Relaxed crystal structures

FeGe4P4 (P1), relaxed in r2SCAN:
{"group": "P1", "cell": {"a": 5.016, "b": 5.695, "c": 6.232, "alpha": 85.42, "beta": 68.57, "gamma": 70.45}, "sites": [["Fe", "1a", 0, 0, 0], ["Ge", "1a", 0.1581, 0.037, 0.3079], ["Ge", "1a", 0.3242, 0.2347, 0.7847], ["Ge", "1a", 0.6544, 0.416, 0.115], ["Ge", "1a", 0.7615, 0.6727, 0.5724], ["P", "1a", 0.8496, 0.9982, 0.6992], ["P", "1a", 0.6815, 0.7961, 0.2278], ["P", "1a", 0.3572, 0.6193, 0.8865], ["P", "1a", 0.2389, 0.3711, 0.4376]]}

OsGe4P4 (P1), relaxed in r2SCAN:
{"group": "P1", "cell": {"a": 5.088, "b": 5.768, "c": 6.346, "alpha": 85.79, "beta": 68.53, "gamma": 70.93}, "sites": [["Os", "1a", 0, 0, 0], ["Ge", "1a", 0.1611, 0.0352, 0.3155], ["Ge", "1a", 0.3338, 0.2358, 0.7744], ["Ge", "1a", 0.6413, 0.4205, 0.1191], ["Ge", "1a", 0.7634, 0.6673, 0.5709], ["P", "1a", 0.8466, 0.9953, 0.6903], ["P", "1a", 0.6713, 0.7896, 0.2369], ["P", "1a", 0.3692, 0.6095, 0.882], ["P", "1a", 0.2357, 0.3722, 0.4379]]}

IrGe3P3 (Cm), relaxed in r2SCAN:
{"group": "Cm", "cell": {"a": 6.77, "b": 7.444, "c": 5.624, "beta": 117.93}, "sites": [["Ir", "2a", 0, 0, 0], ["Ge", "2a", 0.4127, 0, 0.1266], ["Ge", "4b", 0.9389, 0.2212, 0.6463], ["P", "2a", 0.5951, 0, 0.8504], ["P", "4b", 0.0712, 0.222, 0.3348]]}
